Relaxed structures from a DFT study of the hcp Ru(10-10) / 6.9 N atoms per nm² / hcp Ru(10-10) junction

They can include metastable forms and reference structures, such as a clean host or a free molecule. Learned potentials proposed many of the starting structures, and made any amorphous part.

The stack (N4Ru100), relaxed in r2SCAN under constraints:
104
Lattice="6.8861 0 0 3.1517 8.369 0 0 0 36" pbc="T T F"
Ru 5.824 0.837 6.5
Ru 3.7 2.511 6.5
Ru 1.576 4.184 6.5
Ru 6.338 5.858 6.5
Ru 4.214 7.532 6.5
Ru 3.443 0 7.281
Ru 1.319 1.674 7.281
Ru 6.081 3.348 7.281
Ru 3.957 5.021 7.281
Ru 8.719 6.695 7.281
Ru 0 0 8.842
Ru 4.762 1.674 8.842
Ru 2.638 3.348 8.842
Ru 7.4 5.021 8.842
Ru 5.276 6.695 8.842
Ru 2.381 0.837 9.623
Ru 7.143 2.511 9.623
Ru 5.019 4.184 9.623
Ru 2.895 5.858 9.623
Ru 7.657 7.532 9.623
Ru 5.822 0.84 11.182
Ru 3.696 2.515 11.184
Ru 1.575 4.184 11.192
Ru 6.341 5.855 11.184
Ru 4.217 7.531 11.181
Ru 3.441 0 11.961
Ru 1.317 1.67 11.968
Ru 6.078 3.347 11.961
Ru 3.956 5.018 11.965
Ru 8.717 6.696 11.971
Ru 4.767 1.669 13.54
Ru 2.637 3.344 13.54
Ru 7.395 5.015 13.541
Ru 5.266 6.692 13.54
Ru 3.15 8.362 13.557
Ru 2.393 0.831 14.325
Ru 7.144 2.51 14.309
Ru 5.011 4.19 14.324
Ru 2.89 5.852 14.29
Ru 7.655 7.529 14.291
Ru 5.803 0.868 15.803
Ru 4.238 7.523 15.814
Ru 3.668 2.541 15.897
Ru 8.456 4.183 15.903
Ru 6.377 5.851 15.892
Ru 1.3 1.629 16.6
Ru 6.043 3.356 16.599
Ru 4.008 5.049 16.651
Ru 8.738 6.791 16.673
Ru 6.606 8.364 16.665
N 2.439 2.954 17.562
N 7.119 4.735 17.564
N 5.216 0.187 17.701
N 3.689 6.775 17.699
Ru 4.201 3.146 18.599
Ru 2.069 4.72 18.591
Ru 6.799 6.461 18.613
Ru 6.355 1.512 18.664
Ru 4.764 8.155 18.665
Ru 3.987 0.601 19.366
Ru 6.569 3.987 19.449
Ru 4.43 5.659 19.372
Ru 9.237 7.328 19.361
Ru 1.852 2.273 19.461
Ru 5.262 2.31 20.938
Ru 5.796 7.32 20.939
Ru 0.512 0.631 20.955
Ru 3.152 3.981 20.972
Ru 7.917 5.658 20.973
Ru 2.889 1.472 21.723
Ru 7.657 3.148 21.706
Ru 5.541 4.819 21.723
Ru 3.412 6.495 21.722
Ru 8.17 8.166 21.723
Ru 6.338 1.472 23.296
Ru 4.215 3.141 23.302
Ru 2.09 4.814 23.292
Ru 6.851 6.492 23.298
Ru 4.729 8.163 23.302
Ru 3.959 0.626 24.08
Ru 1.833 2.301 24.081
Ru 6.59 3.979 24.082
Ru 4.466 5.656 24.079
Ru 9.232 7.326 24.071
Ru 0.512 0.631 25.64
Ru 5.274 2.304 25.64
Ru 3.15 3.978 25.64
Ru 7.912 5.652 25.64
Ru 5.788 7.326 25.64
Ru 2.893 1.467 26.421
Ru 7.655 3.141 26.421
Ru 5.531 4.815 26.421
Ru 3.407 6.489 26.421
Ru 8.169 8.163 26.421
Ru 6.336 1.467 27.982
Ru 4.212 3.141 27.982
Ru 2.088 4.815 27.982
Ru 6.85 6.489 27.982
Ru 4.726 8.163 27.982
Ru 3.955 0.631 28.763
Ru 1.831 2.304 28.763
Ru 6.593 3.978 28.763
Ru 4.469 5.652 28.763
Ru 9.231 7.326 28.763

The stack (N4Ru100), relaxed in r2SCAN under constraints:
104
Lattice="6.8861 0 0 3.1517 8.369 0 0 0 36" pbc="T T F"
Ru 5.824 0.837 6.5
Ru 3.7 2.511 6.5
Ru 1.576 4.184 6.5
Ru 6.338 5.858 6.5
Ru 4.214 7.532 6.5
Ru 3.443 0 7.281
Ru 1.319 1.674 7.281
Ru 6.081 3.348 7.281
Ru 3.957 5.021 7.281
Ru 8.719 6.695 7.281
Ru 0 0 8.842
Ru 4.762 1.674 8.842
Ru 2.638 3.348 8.842
Ru 7.4 5.021 8.842
Ru 5.276 6.695 8.842
Ru 2.381 0.837 9.623
Ru 7.143 2.511 9.623
Ru 5.019 4.184 9.623
Ru 2.895 5.858 9.623
Ru 7.657 7.532 9.623
Ru 5.824 0.834 11.187
Ru 3.702 2.51 11.18
Ru 8.46 4.187 11.183
Ru 6.334 5.861 11.184
Ru 4.216 7.533 11.187
Ru 1.319 1.671 11.964
Ru 6.077 3.349 11.964
Ru 3.954 5.019 11.964
Ru 8.718 6.691 11.962
Ru 6.592 8.368 11.961
Ru 4.762 1.669 13.544
Ru 7.402 5.011 13.543
Ru 5.272 6.695 13.544
Ru 10.03 8.367 13.542
Ru 2.638 3.345 13.557
Ru 2.371 0.848 14.318
Ru 7.146 2.516 14.274
Ru 5.033 4.185 14.324
Ru 2.886 5.855 14.313
Ru 7.656 7.522 14.306
Ru 5.861 0.832 15.83
Ru 8.45 4.189 15.823
Ru 3.725 2.516 15.867
Ru 6.3 5.881 15.891
Ru 4.212 7.535 15.907
Ru 3.457 0.04 16.549
Ru 3.938 4.974 16.608
Ru 8.679 6.685 16.597
Ru 1.356 1.708 16.655
Ru 6.081 3.383 16.664
N 5.071 6.322 17.56
N 9.745 7.991 17.636
N 4.373 1.329 17.71
N 7.864 3.428 17.733
Ru 6.225 1.393 18.578
Ru 4.173 3.114 18.602
Ru 6.805 6.498 18.604
Ru 4.683 8.122 18.589
Ru 2.074 4.822 18.658
Ru 1.761 2.308 19.362
Ru 6.571 3.951 19.354
Ru 3.878 0.618 19.502
Ru 4.448 5.621 19.452
Ru 9.186 7.292 19.478
Ru 3.115 3.952 20.94
Ru 7.854 5.635 20.942
Ru 0.476 0.626 20.974
Ru 5.243 2.301 20.984
Ru 5.74 7.312 20.983
Ru 2.859 1.462 21.743
Ru 7.619 3.131 21.729
Ru 5.487 4.806 21.73
Ru 3.361 6.471 21.717
Ru 8.138 8.155 21.734
Ru 6.297 1.456 23.305
Ru 4.171 3.133 23.31
Ru 2.047 4.802 23.306
Ru 6.808 6.474 23.309
Ru 4.681 8.148 23.306
Ru 3.909 0.619 24.093
Ru 1.785 2.293 24.09
Ru 6.555 3.962 24.088
Ru 4.429 5.634 24.091
Ru 9.186 7.31 24.097
Ru 0.469 0.616 25.652
Ru 5.231 2.29 25.652
Ru 3.107 3.964 25.652
Ru 7.869 5.637 25.652
Ru 5.745 7.311 25.652
Ru 2.85 1.453 26.433
Ru 7.612 3.127 26.433
Ru 5.488 4.8 26.433
Ru 3.364 6.474 26.433
Ru 8.126 8.148 26.433
Ru 6.293 1.453 27.994
Ru 4.169 3.127 27.994
Ru 2.045 4.8 27.994
Ru 6.807 6.474 27.994
Ru 4.683 8.148 27.994
Ru 3.912 0.616 28.775
Ru 1.788 2.29 28.775
Ru 6.55 3.964 28.775
Ru 4.426 5.637 28.775
Ru 9.188 7.311 28.775

The stack (N4Ru100), relaxed in r2SCAN under constraints:
104
Lattice="6.8861 0 0 3.1517 8.369 0 0 0 36" pbc="T T F"
Ru 5.824 0.837 6.5
Ru 3.7 2.511 6.5
Ru 1.576 4.184 6.5
Ru 6.338 5.858 6.5
Ru 4.214 7.532 6.5
Ru 3.443 0 7.281
Ru 1.319 1.674 7.281
Ru 6.081 3.348 7.281
Ru 3.957 5.021 7.281
Ru 8.719 6.695 7.281
Ru 0 0 8.842
Ru 4.762 1.674 8.842
Ru 2.638 3.348 8.842
Ru 7.4 5.021 8.842
Ru 5.276 6.695 8.842
Ru 2.381 0.837 9.623
Ru 7.143 2.511 9.623
Ru 5.019 4.184 9.623
Ru 2.895 5.858 9.623
Ru 7.657 7.532 9.623
Ru 5.827 0.833 11.182
Ru 3.698 2.509 11.178
Ru 8.458 4.188 11.181
Ru 6.335 5.862 11.185
Ru 4.219 7.531 11.188
Ru 3.443 -0.001 11.968
Ru 1.319 1.673 11.968
Ru 6.081 3.349 11.969
Ru 3.962 5.026 11.973
Ru 8.722 6.7 11.968
Ru 6.883 0.003 13.544
Ru 4.766 1.667 13.545
Ru 2.643 3.361 13.533
Ru 7.409 5.032 13.534
Ru 5.283 6.699 13.552
Ru 2.365 0.833 14.333
Ru 7.136 2.515 14.292
Ru 5.028 4.197 14.299
Ru 2.906 5.87 14.296
Ru 7.666 7.52 14.34
Ru 5.856 0.817 15.817
Ru 3.695 2.489 15.754
Ru 8.424 4.192 15.778
Ru 6.309 5.88 15.929
Ru 4.24 7.523 15.929
Ru 3.477 0.027 16.629
Ru 1.324 1.704 16.678
Ru 6.065 3.302 16.728
Ru 3.891 4.951 16.718
Ru 8.723 6.684 16.689
N 4.211 3.135 17.524
N 5.527 7 17.542
N 2.038 4.9 17.569
N 6.474 1.51 17.681
Ru 5.89 5.286 18.644
Ru 3.746 6.971 18.624
Ru 5.34 0.221 18.692
Ru 3.227 1.935 18.71
Ru 8.006 3.629 18.744
Ru 0.827 1.108 19.394
Ru 8.272 6.12 19.422
Ru 5.629 2.764 19.457
Ru 3.513 4.458 19.485
Ru 6.118 7.791 19.461
Ru 4.288 1.088 20.981
Ru 2.175 2.757 20.986
Ru 6.932 4.456 20.983
Ru 4.819 6.123 21.021
Ru 9.588 7.787 20.964
Ru 1.916 0.245 21.748
Ru 6.673 1.931 21.747
Ru 4.551 3.599 21.749
Ru 7.193 6.949 21.735
Ru 2.435 5.272 21.751
Ru 5.36 0.252 23.331
Ru 3.235 1.926 23.334
Ru 7.996 3.602 23.336
Ru 5.875 5.276 23.331
Ru 3.746 6.954 23.331
Ru 0.854 1.094 24.114
Ru 5.621 2.766 24.11
Ru 3.491 4.439 24.112
Ru 8.257 6.115 24.116
Ru 6.13 7.791 24.111
Ru 4.299 1.093 25.672
Ru 2.175 2.766 25.672
Ru 6.936 4.44 25.672
Ru 4.812 6.114 25.672
Ru 9.574 7.788 25.672
Ru 1.918 0.256 26.453
Ru 6.68 1.93 26.453
Ru 4.556 3.603 26.453
Ru 2.431 5.277 26.453
Ru 7.193 6.951 26.453
Ru 5.361 0.256 28.014
Ru 3.237 1.93 28.014
Ru 7.999 3.603 28.014
Ru 5.874 5.277 28.014
Ru 3.75 6.951 28.014
Ru 0.856 1.093 28.795
Ru 5.618 2.766 28.795
Ru 3.493 4.44 28.795
Ru 8.255 6.114 28.795
Ru 6.131 7.788 28.795

The stack (N4Ru100), relaxed in r2SCAN under constraints:
104
Lattice="6.8861 0 0 3.1517 8.369 0 0 0 36" pbc="T T F"
Ru 5.824 0.837 6.5
Ru 3.7 2.511 6.5
Ru 1.576 4.184 6.5
Ru 6.338 5.858 6.5
Ru 4.214 7.532 6.5
Ru 3.443 0 7.281
Ru 1.319 1.674 7.281
Ru 6.081 3.348 7.281
Ru 3.957 5.021 7.281
Ru 8.719 6.695 7.281
Ru 0 0 8.842
Ru 4.762 1.674 8.842
Ru 2.638 3.348 8.842
Ru 7.4 5.021 8.842
Ru 5.276 6.695 8.842
Ru 2.381 0.837 9.623
Ru 7.143 2.511 9.623
Ru 5.019 4.184 9.623
Ru 2.895 5.858 9.623
Ru 7.657 7.532 9.623
Ru 5.824 0.837 11.179
Ru 3.703 2.509 11.183
Ru 1.576 4.184 11.177
Ru 6.335 5.859 11.182
Ru 4.216 7.532 11.18
Ru 1.316 1.67 11.957
Ru 6.082 3.343 11.958
Ru 3.952 5.022 11.966
Ru 8.718 6.694 11.958
Ru 6.594 8.365 11.965
Ru 4.752 1.669 13.547
Ru 7.402 5.017 13.548
Ru 2.633 3.347 13.55
Ru 5.281 6.689 13.552
Ru 10.029 8.361 13.558
Ru 2.374 0.841 14.313
Ru 7.143 2.506 14.311
Ru 5.025 4.19 14.298
Ru 2.9 5.876 14.311
Ru 7.672 7.533 14.313
Ru 3.699 2.514 15.814
Ru 1.588 4.216 15.826
Ru 6.364 5.868 15.832
Ru 5.827 0.813 15.867
Ru 4.193 7.54 15.868
Ru 1.314 1.668 16.594
Ru 6.074 3.325 16.555
Ru 3.961 5.021 16.568
Ru 6.576 8.364 16.568
Ru 8.719 6.69 16.713
N 4.432 1.168 17.766
N 2.266 2.859 17.814
N 6.995 4.494 17.808
N 4.883 6.271 17.76
Ru 6.226 1.307 18.602
Ru 4.102 2.977 18.602
Ru 1.94 4.699 18.598
Ru 6.754 6.314 18.603
Ru 4.591 8.041 18.599
Ru 9.121 7.195 19.447
Ru 3.855 0.489 19.542
Ru 1.712 2.16 19.55
Ru 4.349 5.543 19.524
Ru 6.47 3.813 19.567
Ru 0.389 0.483 20.974
Ru 5.158 2.168 21.05
Ru 3.046 3.856 21.028
Ru 7.808 5.526 21.033
Ru 5.688 7.196 21.038
Ru 2.78 1.338 21.795
Ru 7.549 3.008 21.801
Ru 5.425 4.691 21.795
Ru 3.295 6.366 21.785
Ru 8.069 8.024 21.788
Ru 6.228 1.329 23.369
Ru 4.102 3.01 23.361
Ru 1.98 4.684 23.367
Ru 6.741 6.356 23.362
Ru 4.614 8.031 23.365
Ru 3.845 0.495 24.156
Ru 1.72 2.167 24.16
Ru 6.48 3.845 24.159
Ru 4.357 5.518 24.156
Ru 9.12 7.192 24.16
Ru 0.4 0.496 25.715
Ru 5.162 2.169 25.715
Ru 3.038 3.843 25.715
Ru 7.8 5.517 25.715
Ru 5.676 7.191 25.715
Ru 2.781 1.332 26.496
Ru 7.543 3.006 26.496
Ru 5.419 4.68 26.496
Ru 3.295 6.354 26.496
Ru 8.057 8.028 26.496
Ru 6.224 1.332 28.057
Ru 4.1 3.006 28.057
Ru 1.976 4.68 28.057
Ru 6.738 6.354 28.057
Ru 4.614 8.028 28.057
Ru 3.843 0.495 28.838
Ru 1.719 2.169 28.838
Ru 6.481 3.843 28.838
Ru 4.357 5.517 28.838
Ru 9.119 7.191 28.838

The stack (N4Ru100), relaxed in r2SCAN under constraints:
104
Lattice="6.8861 0 0 3.1517 8.369 0 0 0 36" pbc="T T F"
Ru 5.824 0.837 6.5
Ru 3.7 2.511 6.5
Ru 1.576 4.184 6.5
Ru 6.338 5.858 6.5
Ru 4.214 7.532 6.5
Ru 3.443 0 7.281
Ru 1.319 1.674 7.281
Ru 6.081 3.348 7.281
Ru 3.957 5.021 7.281
Ru 8.719 6.695 7.281
Ru 0 0 8.842
Ru 4.762 1.674 8.842
Ru 2.638 3.348 8.842
Ru 7.4 5.021 8.842
Ru 5.276 6.695 8.842
Ru 2.381 0.837 9.623
Ru 7.143 2.511 9.623
Ru 5.019 4.184 9.623
Ru 2.895 5.858 9.623
Ru 7.657 7.532 9.623
Ru 5.824 0.835 11.182
Ru 3.701 2.509 11.178
Ru 8.461 4.187 11.177
Ru 6.336 5.858 11.182
Ru 4.213 7.531 11.178
Ru 1.314 1.67 11.97
Ru 6.079 3.344 11.977
Ru 3.953 5.024 11.969
Ru 8.718 6.691 11.972
Ru 6.591 8.366 11.975
Ru 4.755 1.662 13.542
Ru 2.631 3.345 13.537
Ru 7.401 5.016 13.542
Ru 5.264 6.698 13.549
Ru 3.151 8.357 13.552
Ru 2.373 0.828 14.304
Ru 7.135 2.497 14.309
Ru 5.023 4.185 14.287
Ru 7.645 7.526 14.299
Ru 2.905 5.87 14.363
Ru 5.832 0.81 15.811
Ru 3.711 2.54 15.77
Ru 1.582 4.193 15.788
Ru 6.326 5.864 15.796
Ru 4.212 7.527 15.89
Ru 3.427 0.039 16.734
Ru 1.355 1.654 16.739
Ru 6.078 3.376 16.735
Ru 3.955 5.045 16.735
Ru 8.742 6.682 16.739
N 3.186 1.859 17.529
N 7.914 3.493 17.523
N 5.298 0.083 17.574
N 5.749 5.185 17.572
Ru 4.614 8.032 18.624
Ru 1.981 4.685 18.742
Ru 6.22 1.33 18.769
Ru 4.108 3.027 18.782
Ru 6.757 6.358 18.769
Ru 3.817 0.485 19.505
Ru 1.707 2.137 19.511
Ru 6.482 3.838 19.523
Ru 4.354 5.539 19.47
Ru 9.14 7.181 19.47
Ru 0.395 0.477 21.026
Ru 5.156 2.163 21.039
Ru 3.038 3.846 21.026
Ru 7.807 5.512 21.025
Ru 5.661 7.188 21.025
Ru 2.779 1.336 21.789
Ru 7.548 3.005 21.787
Ru 5.429 4.683 21.79
Ru 3.304 6.361 21.779
Ru 8.052 8.032 21.785
Ru 6.229 1.331 23.372
Ru 4.099 3.01 23.38
Ru 1.979 4.682 23.381
Ru 6.739 6.357 23.372
Ru 4.615 8.028 23.38
Ru 3.846 0.494 24.155
Ru 1.719 2.169 24.16
Ru 6.478 3.844 24.155
Ru 4.358 5.516 24.158
Ru 9.117 7.19 24.157
Ru 0.4 0.495 25.715
Ru 5.162 2.168 25.715
Ru 3.038 3.842 25.715
Ru 7.8 5.516 25.715
Ru 5.676 7.19 25.715
Ru 2.781 1.331 26.496
Ru 7.543 3.005 26.496
Ru 5.419 4.679 26.496
Ru 3.295 6.353 26.496
Ru 8.057 8.027 26.496
Ru 6.225 1.331 28.057
Ru 4.1 3.005 28.057
Ru 1.976 4.679 28.057
Ru 6.738 6.353 28.057
Ru 4.614 8.027 28.057
Ru 3.844 0.495 28.838
Ru 1.719 2.168 28.838
Ru 6.481 3.842 28.838
Ru 4.357 5.516 28.838
Ru 9.119 7.19 28.838

The stack (N4Ru100), relaxed in r2SCAN under constraints:
104
Lattice="6.8861 0 0 3.1517 8.369 0 0 0 36" pbc="T T F"
Ru 5.824 0.837 6.5
Ru 3.7 2.511 6.5
Ru 1.576 4.184 6.5
Ru 6.338 5.858 6.5
Ru 4.214 7.532 6.5
Ru 3.443 0 7.281
Ru 1.319 1.674 7.281
Ru 6.081 3.348 7.281
Ru 3.957 5.021 7.281
Ru 8.719 6.695 7.281
Ru 0 0 8.842
Ru 4.762 1.674 8.842
Ru 2.638 3.348 8.842
Ru 7.4 5.021 8.842
Ru 5.276 6.695 8.842
Ru 2.381 0.837 9.623
Ru 7.143 2.511 9.623
Ru 5.019 4.184 9.623
Ru 2.895 5.858 9.623
Ru 7.657 7.532 9.623
Ru 5.824 0.835 11.178
Ru 3.698 2.511 11.182
Ru 8.461 4.185 11.179
Ru 6.34 5.857 11.185
Ru 4.215 7.53 11.177
Ru 1.319 1.672 11.961
Ru 6.081 3.348 11.971
Ru 3.955 5.029 11.97
Ru 8.725 6.69 11.968
Ru 6.595 8.366 11.973
Ru 4.771 1.673 13.543
Ru 2.646 3.361 13.539
Ru 7.409 5.032 13.547
Ru 5.269 6.697 13.561
Ru 3.152 8.361 13.55
Ru 2.389 0.858 14.303
Ru 7.158 2.521 14.293
Ru 5.037 4.195 14.294
Ru 7.654 7.535 14.301
Ru 2.886 5.846 14.378
Ru 5.821 0.802 15.797
Ru 3.7 2.528 15.8
Ru 6.324 5.846 15.822
Ru 4.187 7.504 15.841
Ru 8.45 4.174 15.894
Ru 3.427 0.036 16.593
Ru 1.325 1.683 16.6
Ru 6.118 3.321 16.595
Ru 3.875 5.011 16.744
Ru 8.713 6.611 16.735
N 6.366 1.549 17.629
N 4.283 3.205 17.637
N 6.891 6.615 17.643
N 4.808 8.272 17.652
Ru 2.463 3.212 18.546
Ru 7.301 4.811 18.538
Ru 4.598 1.417 18.689
Ru 5.058 6.502 18.687
Ru 9.851 8.139 18.681
Ru 6.99 2.318 19.439
Ru 2.726 5.648 19.387
Ru 2.204 0.651 19.484
Ru 4.852 3.977 19.459
Ru 7.476 7.295 19.481
Ru 8.29 3.976 20.903
Ru 5.635 0.595 20.978
Ru 3.522 2.288 20.98
Ru 6.139 5.628 20.986
Ru 4.018 7.302 20.988
Ru 1.138 1.462 21.731
Ru 5.907 3.126 21.719
Ru 3.767 4.791 21.734
Ru 8.53 6.462 21.742
Ru 6.405 8.15 21.738
Ru 4.581 1.456 23.308
Ru 2.451 3.133 23.312
Ru 7.221 4.793 23.311
Ru 5.095 6.474 23.31
Ru 9.857 8.15 23.32
Ru 2.2 0.619 24.102
Ru 6.961 2.292 24.104
Ru 4.836 3.966 24.096
Ru 2.715 5.637 24.102
Ru 7.478 7.312 24.098
Ru 5.644 0.617 25.658
Ru 3.52 2.29 25.658
Ru 8.281 3.964 25.658
Ru 6.157 5.638 25.658
Ru 4.033 7.312 25.658
Ru 1.139 1.453 26.438
Ru 5.901 3.127 26.438
Ru 3.776 4.801 26.438
Ru 8.538 6.475 26.438
Ru 6.414 8.149 26.438
Ru 4.582 1.453 28
Ru 2.457 3.127 28
Ru 7.219 4.801 28
Ru 5.095 6.475 28
Ru 9.857 8.149 28
Ru 2.201 0.617 28.78
Ru 6.963 2.29 28.78
Ru 4.838 3.964 28.78
Ru 2.714 5.638 28.78
Ru 7.476 7.312 28.78

The stack (N4Ru99), relaxed in r2SCAN under constraints:
103
Lattice="6.8861 0 0 3.1517 8.369 0 0 0 36" pbc="T T F"
Ru 5.824 0.837 6.5
Ru 3.7 2.511 6.5
Ru 1.576 4.184 6.5
Ru 6.338 5.858 6.5
Ru 4.214 7.532 6.5
Ru 3.443 0 7.281
Ru 1.319 1.674 7.281
Ru 6.081 3.348 7.281
Ru 3.957 5.021 7.281
Ru 8.719 6.695 7.281
Ru 0 0 8.842
Ru 4.762 1.674 8.842
Ru 2.638 3.348 8.842
Ru 7.4 5.021 8.842
Ru 5.276 6.695 8.842
Ru 2.381 0.837 9.623
Ru 7.143 2.511 9.623
Ru 5.019 4.184 9.623
Ru 2.895 5.858 9.623
Ru 7.657 7.532 9.623
Ru 5.825 0.835 11.194
Ru 3.708 2.505 11.187
Ru 1.579 4.184 11.179
Ru 6.334 5.861 11.18
Ru 4.206 7.537 11.185
Ru 1.318 1.675 11.964
Ru 6.086 3.348 11.969
Ru 3.952 5.023 11.959
Ru 8.714 6.69 11.969
Ru 6.595 8.365 11.963
Ru 4.746 1.674 13.518
Ru 2.617 3.35 13.544
Ru 5.292 6.687 13.537
Ru 3.164 8.359 13.522
Ru 7.401 5.023 13.568
Ru 2.373 0.838 14.31
Ru 7.123 2.486 14.314
Ru 5.013 4.178 14.278
Ru 2.903 5.855 14.323
Ru 7.682 7.558 14.324
Ru 1.584 4.178 15.825
Ru 6.328 5.892 15.799
Ru 3.734 2.489 15.869
Ru 4.182 7.569 15.891
Ru 5.843 0.846 16.041
Ru 3.396 0.014 16.629
Ru 6.038 3.439 16.631
Ru 3.953 5.022 16.638
Ru 8.721 6.632 16.638
Ru 1.418 1.683 16.661
N 4.576 1.427 17.5
N 9.863 8.101 17.488
N 5.704 5.173 17.667
N 7.788 3.287 17.77
Ru 4.134 3.082 18.544
Ru 2.075 4.775 18.574
Ru 6.816 6.533 18.589
Ru 4.692 8.162 18.553
Ru 3.96 0.616 19.33
Ru 1.729 2.288 19.327
Ru 6.556 3.956 19.317
Ru 4.445 5.602 19.314
Ru 9.193 7.335 19.337
Ru 0.485 0.63 20.906
Ru 5.251 2.305 20.906
Ru 3.11 3.949 20.865
Ru 7.877 5.651 20.871
Ru 5.754 7.322 20.864
Ru 2.881 1.452 21.645
Ru 7.617 3.131 21.65
Ru 3.363 6.477 21.623
Ru 8.148 8.164 21.6
Ru 5.495 4.821 21.655
Ru 6.301 1.455 23.218
Ru 4.185 3.128 23.198
Ru 2.055 4.808 23.22
Ru 6.825 6.486 23.217
Ru 4.684 8.158 23.196
Ru 3.912 0.621 24.002
Ru 1.799 2.299 23.998
Ru 6.561 3.972 23.996
Ru 4.439 5.641 23.999
Ru 9.198 7.312 24.001
Ru 0.48 0.621 25.559
Ru 5.242 2.295 25.559
Ru 3.118 3.969 25.559
Ru 7.88 5.642 25.559
Ru 5.755 7.316 25.559
Ru 2.861 1.458 26.34
Ru 7.623 3.132 26.34
Ru 5.499 4.806 26.34
Ru 3.374 6.479 26.34
Ru 8.136 8.153 26.34
Ru 6.304 1.458 27.901
Ru 4.18 3.132 27.901
Ru 2.055 4.806 27.901
Ru 6.817 6.479 27.901
Ru 4.693 8.153 27.901
Ru 3.923 0.621 28.682
Ru 1.799 2.295 28.682
Ru 6.561 3.969 28.682
Ru 4.436 5.642 28.682
Ru 9.198 7.316 28.682

The stack (N4Ru100), relaxed in r2SCAN under constraints:
104
Lattice="6.8861 0 0 3.1517 8.369 0 0 0 36" pbc="T T F"
Ru 5.824 0.837 6.5
Ru 3.7 2.511 6.5
Ru 1.576 4.184 6.5
Ru 6.338 5.858 6.5
Ru 4.214 7.532 6.5
Ru 3.443 0 7.281
Ru 1.319 1.674 7.281
Ru 6.081 3.348 7.281
Ru 3.957 5.021 7.281
Ru 8.719 6.695 7.281
Ru 0 0 8.842
Ru 4.762 1.674 8.842
Ru 2.638 3.348 8.842
Ru 7.4 5.021 8.842
Ru 5.276 6.695 8.842
Ru 2.381 0.837 9.623
Ru 7.143 2.511 9.623
Ru 5.019 4.184 9.623
Ru 2.895 5.858 9.623
Ru 7.657 7.532 9.623
Ru 5.824 0.834 11.176
Ru 3.699 2.508 11.183
Ru 8.457 4.187 11.187
Ru 6.342 5.856 11.179
Ru 4.218 7.528 11.184
Ru 3.451 0.001 11.958
Ru 1.319 1.674 11.977
Ru 6.076 3.352 11.977
Ru 3.955 5.017 11.955
Ru 8.726 6.702 11.981
Ru 4.759 1.667 13.548
Ru 7.425 5.022 13.528
Ru 5.284 6.724 13.505
Ru 6.875 0.017 13.56
Ru 2.638 3.353 13.558
Ru 2.37 0.839 14.29
Ru 7.133 2.512 14.282
Ru 5.037 4.168 14.312
Ru 2.872 5.871 14.311
Ru 7.659 7.524 14.362
N 4.388 5.548 15.745
Ru 5.844 0.829 15.848
Ru 3.694 2.428 15.825
Ru 8.377 4.149 15.829
Ru 4.225 7.529 15.819
Ru 6.354 5.807 15.935
Ru 3.471 0.031 16.701
Ru 1.372 1.664 16.683
Ru 5.998 3.298 16.732
Ru 8.724 6.722 16.686
Ru 3.622 4.518 17.184
N 7.54 5.446 17.617
N 6.432 1.633 17.761
N 4.876 8.265 17.771
Ru 8.155 3.757 18.537
Ru 3.303 2.087 18.583
Ru 5.34 0.29 18.699
Ru 5.841 5.338 18.652
Ru 3.743 6.92 18.708
Ru 0.907 1.201 19.343
Ru 5.672 2.812 19.411
Ru 6.111 7.893 19.404
Ru 8.248 6.19 19.5
Ru 3.529 4.487 19.607
Ru 4.319 1.152 20.969
Ru 2.191 2.818 20.993
Ru 6.95 4.494 21.011
Ru 4.85 6.175 21.006
Ru 9.599 7.842 20.989
Ru 1.946 0.316 21.764
Ru 6.696 1.982 21.757
Ru 4.582 3.644 21.792
Ru 2.429 5.34 21.78
Ru 7.226 7.008 21.763
Ru 5.38 0.316 23.334
Ru 3.253 1.985 23.345
Ru 8.016 3.657 23.339
Ru 5.9 5.336 23.343
Ru 3.773 7.012 23.345
Ru 0.876 1.152 24.118
Ru 5.644 2.817 24.127
Ru 3.519 4.498 24.129
Ru 8.274 6.18 24.131
Ru 6.148 7.852 24.122
Ru 4.321 1.152 25.687
Ru 2.196 2.826 25.687
Ru 6.958 4.499 25.687
Ru 4.834 6.173 25.687
Ru 9.596 7.847 25.687
Ru 1.94 0.315 26.468
Ru 6.702 1.989 26.468
Ru 4.577 3.662 26.468
Ru 2.453 5.336 26.468
Ru 7.215 7.01 26.468
Ru 5.383 0.315 28.029
Ru 3.259 1.989 28.029
Ru 8.021 3.662 28.029
Ru 5.896 5.336 28.029
Ru 3.772 7.01 28.029
Ru 0.877 1.152 28.81
Ru 5.64 2.826 28.81
Ru 3.515 4.499 28.81
Ru 8.277 6.173 28.81
Ru 6.153 7.847 28.81
